Relaxed surfaces of Cd (P63/mmc)

Miller indices refer to the conventional cell with roughly a = 3.0 Å, c = 5.6 Å. A slab's termination, or an adsorbate's site, needn't be the most stable one. Unless it was free, the lattice is the bulk crystal's, which may come from another functional.

A (0001) slab (Cd4), relaxed in r2SCAN:
4
Lattice="2.9562 0 0 -1.4781 2.5601 0 0 0 23.149" pbc="T T F"
Cd 1.478 0.853 7.354
Cd 0 1.707 10.208
Cd 1.478 0.853 12.941
Cd 0 1.707 15.795

A (0001) slab with H added as an adsorbate (Cd28H), relaxed in r2SCAN with the first 14 atoms held:
29
Lattice="-1.4781 7.6804 0 -7.3905 2.5601 0 0 0 23.149" pbc="T T F"
Cd -1.478 0.853 6.104
Cd -5.912 3.414 6.104
Cd -2.956 3.414 6.104
Cd -7.39 5.974 6.104
Cd -4.434 5.974 6.104
Cd -1.478 5.974 6.104
Cd -5.912 8.534 6.104
Cd -2.956 1.707 8.958
Cd -7.39 4.267 8.958
Cd -4.434 4.267 8.958
Cd -1.478 4.267 8.958
Cd -5.912 6.827 8.958
Cd -2.956 6.827 8.958
Cd -7.39 9.387 8.958
Cd -1.478 0.853 11.826
Cd -5.901 3.413 11.847
Cd -2.961 3.423 11.847
Cd -7.393 5.976 11.831
Cd -4.44 5.964 11.847
Cd -1.475 5.974 11.831
Cd -5.914 8.53 11.831
Cd -3.056 1.775 14.663
Cd -7.281 4.319 14.663
Cd -1.457 4.253 14.669
Cd -2.966 6.706 14.663
Cd -5.911 6.853 14.669
Cd -7.414 9.376 14.669
Cd -4.434 4.267 14.899
H -1.478 0.853 15.491

A (0001) slab with H added as an adsorbate (Cd28H), relaxed in r2SCAN with the first 14 atoms held:
29
Lattice="-1.4781 7.6804 0 -7.3905 2.5601 0 0 0 23.149" pbc="T T F"
Cd -1.478 0.853 6.104
Cd -5.912 3.414 6.104
Cd -2.956 3.414 6.104
Cd -7.39 5.974 6.104
Cd -4.434 5.974 6.104
Cd -1.478 5.974 6.104
Cd -5.912 8.534 6.104
Cd -2.956 1.707 8.958
Cd -7.39 4.267 8.958
Cd -4.434 4.267 8.958
Cd -1.478 4.267 8.958
Cd -5.912 6.827 8.958
Cd -2.956 6.827 8.958
Cd -7.39 9.387 8.958
Cd -2.956 3.414 11.773
Cd -7.394 5.984 11.752
Cd -4.441 5.966 11.752
Cd -5.902 8.532 11.752
Cd -1.473 0.849 12.104
Cd -5.918 3.411 12.104
Cd -1.477 5.98 12.104
Cd -2.964 1.718 14.685
Cd -4.42 4.268 14.685
Cd -1.485 4.255 14.685
Cd -7.387 4.337 14.882
Cd -5.912 6.827 14.893
Cd -3.018 6.795 14.882
Cd -7.332 9.349 14.882
H 0 0 15.904

A (0001) slab with CO added as an adsorbate (CCd28O), relaxed in r2SCAN with the first 14 atoms held:
30
Lattice="-1.4781 7.6804 0 -7.3905 2.5601 0 0 0 23.149" pbc="T T F"
Cd -1.478 0.853 6.104
Cd -5.912 3.414 6.104
Cd -2.956 3.414 6.104
Cd -7.39 5.974 6.104
Cd -4.434 5.974 6.104
Cd -1.478 5.974 6.104
Cd -5.912 8.534 6.104
Cd -2.956 1.707 8.958
Cd -7.39 4.267 8.958
Cd -4.434 4.267 8.958
Cd -1.478 4.267 8.958
Cd -5.912 6.827 8.958
Cd -2.956 6.827 8.958
Cd -7.39 9.387 8.958
Cd -1.479 0.854 11.871
Cd -5.914 3.41 11.874
Cd -2.957 3.416 11.872
Cd -7.39 5.978 11.862
Cd -4.434 5.977 11.852
Cd -1.473 5.977 11.875
Cd -5.917 8.539 11.878
Cd -2.958 1.712 14.748
Cd -7.392 4.269 14.724
Cd -4.436 4.271 14.726
Cd -1.474 4.272 14.745
Cd -5.912 6.833 14.745
Cd -2.955 6.829 14.745
Cd -7.39 9.389 14.937
C -5.941 2.203 17.892
O -5.987 3.081 18.599

A (0001) slab (Cd28), relaxed in r2SCAN with the first 14 atoms held:
28
Lattice="-1.4781 7.6804 0 -7.3905 2.5601 0 0 0 23.149" pbc="T T F"
Cd -1.478 0.853 6.104
Cd -5.912 3.414 6.104
Cd -2.956 3.414 6.104
Cd -7.39 5.974 6.104
Cd -4.434 5.974 6.104
Cd -1.478 5.974 6.104
Cd -5.912 8.534 6.104
Cd -2.956 1.707 8.958
Cd -7.39 4.267 8.958
Cd -4.434 4.267 8.958
Cd -1.478 4.267 8.958
Cd -5.912 6.827 8.958
Cd -2.956 6.827 8.958
Cd -7.39 9.387 8.958
Cd -1.478 0.853 11.872
Cd -5.913 3.413 11.872
Cd -2.955 3.413 11.871
Cd -7.39 5.973 11.872
Cd -4.435 5.973 11.871
Cd -1.478 5.974 11.87
Cd -5.912 8.534 11.86
Cd -2.954 1.704 14.759
Cd -7.388 4.264 14.773
Cd -4.432 4.264 14.759
Cd -1.475 4.263 14.76
Cd -5.909 6.824 14.758
Cd -2.953 6.824 14.759
Cd -7.387 9.384 14.758
